Relaxed surfaces of Ca4Ni3C4N (C2/m)

Miller indices refer to the conventional cell with roughly a = 11.1 Å, b = 3.7 Å, c = 9.8 Å, beta = 113.4°. A slab's termination, or an adsorbate's site, needn't be the most stable one. Unless it was free, the lattice is the bulk crystal's, which may come from another functional.

A (201) slab with CO added as an adsorbate (C49Ca48N12Ni36O), relaxed in RPBE with the first 76 atoms held:
146
Lattice="7.5833 0 0 0 26.2986 0 0 0 25.8707" pbc="T T F"
Ca 1.896 7.433 6.436
Ca 5.687 7.433 6.436
Ca 0 10.979 6.373
Ca 3.792 10.979 6.373
Ca 0 20.582 6.436
Ca 3.792 20.582 6.436
Ca 1.896 24.128 6.373
Ca 5.687 24.128 6.373
C 0 0.381 7.449
C 3.792 0.381 7.449
C 1.896 13.531 7.449
C 5.687 13.531 7.449
Ni 0 2.182 7.641
Ni 3.792 2.182 7.641
C 1.896 12.234 7.588
C 5.687 12.234 7.588
Ni 1.896 15.331 7.641
Ni 5.687 15.331 7.641
C 0 25.384 7.588
C 3.792 25.384 7.588
N 0 4.017 7.801
N 3.792 4.017 7.801
N 1.896 17.166 7.801
N 5.687 17.166 7.801
Ni 1.896 4.052 7.937
Ni 5.687 4.052 7.937
C 0 8.924 7.9
C 3.792 8.924 7.9
Ni 0 17.201 7.937
Ni 3.792 17.201 7.937
C 1.896 22.074 7.9
C 5.687 22.074 7.9
Ni 0 5.816 8.063
Ni 3.792 5.816 8.063
C 0 7.633 8.141
C 3.792 7.633 8.141
Ni 1.896 18.965 8.063
Ni 5.687 18.965 8.063
C 1.896 20.782 8.141
C 5.687 20.782 8.141
Ca 1.896 0.506 9.151
Ca 5.687 0.506 9.151
Ca 0 13.655 9.151
Ca 3.792 13.655 9.151
Ca 1.896 10.28 9.333
Ca 5.687 10.28 9.333
Ca 0 23.429 9.333
Ca 3.792 23.429 9.333
Ca 1.896 6.802 10.119
Ca 5.687 6.802 10.119
Ca 0 19.951 10.119
Ca 3.792 19.951 10.119
Ca 0 3.545 10.284
Ca 3.792 3.545 10.284
Ca 1.896 16.695 10.284
Ca 5.687 16.695 10.284
C 0 9.533 11.267
C 3.792 9.533 11.267
C 1.896 22.682 11.267
C 5.687 22.682 11.267
Ni 0 11.344 11.364
Ni 3.792 11.344 11.364
Ni 1.896 24.493 11.364
Ni 5.687 24.493 11.364
C 0 8.244 11.464
C 3.792 8.244 11.464
C 1.896 21.393 11.464
C 5.687 21.393 11.464
Ni 0 0 11.685
N 1.896 0 11.685
Ni 3.792 0 11.685
N 5.687 0 11.685
N 0 13.149 11.685
Ni 1.896 13.149 11.685
N 3.792 13.149 11.685
Ni 5.687 13.149 11.685
C 1.892 4.903 11.902
C 5.691 4.903 11.902
C 0 18.054 11.908
C 3.792 18.055 11.908
Ni 1.901 1.806 12.011
Ni 5.682 1.806 12.011
Ni 0 14.954 12.006
Ni 3.792 14.955 12.006
C 1.9 3.617 12.106
C 5.683 3.617 12.106
C 0 16.766 12.103
C 3.792 16.766 12.103
Ca 1.897 9.609 13.084
Ca 5.686 9.609 13.084
Ca 3.792 22.748 13.086
Ca 0 22.755 13.087
Ca 0 6.35 13.266
Ca 3.792 6.337 13.255
Ca 1.896 19.496 13.252
Ca 5.688 19.496 13.252
Ca 1.895 16.019 14.042
Ca 5.688 16.019 14.042
Ca 0 2.902 14.056
Ca 3.792 2.858 14.104
Ca 0 12.641 14.224
Ca 3.792 12.646 14.22
Ca 1.914 25.785 14.217
Ca 5.669 25.785 14.217
C 1.881 5.52 15.213
C 5.702 5.52 15.213
C 0 18.651 15.228
C 3.792 18.655 15.229
Ni 1.889 7.349 15.281
Ni 5.694 7.349 15.281
Ni 0 20.467 15.304
Ni 3.792 20.472 15.305
Ni 0 9.131 15.421
Ni 3.792 9.102 15.443
Ni 1.896 22.227 15.428
Ni 5.687 22.227 15.428
C 1.918 4.235 15.487
C 5.665 4.235 15.487
C 0 17.361 15.477
C 3.792 17.365 15.476
N 1.894 9.143 15.566
N 5.69 9.143 15.566
N 0 22.262 15.567
N 3.792 22.27 15.567
C 0 0.886 15.661
Ni 1.902 10.977 15.731
Ni 5.681 10.977 15.731
Ni 0 24.095 15.716
Ni 3.792 24.101 15.731
C 1.895 14.071 15.78
C 5.688 14.071 15.78
C 3.792 0.901 15.861
C 1.899 12.776 15.923
C 5.684 12.776 15.923
C 0 25.901 15.862
C 3.792 25.904 15.954
Ca 3.792 5.728 16.866
Ca 1.895 18.857 16.935
Ca 5.688 18.857 16.935
Ca 1.791 2.144 17.023
Ca 5.792 2.144 17.023
Ca 0 5.564 16.951
Ca 0 15.313 17.005
Ca 3.792 15.314 17.004
C 0 3.577 18.202
O 0 2.407 18.683
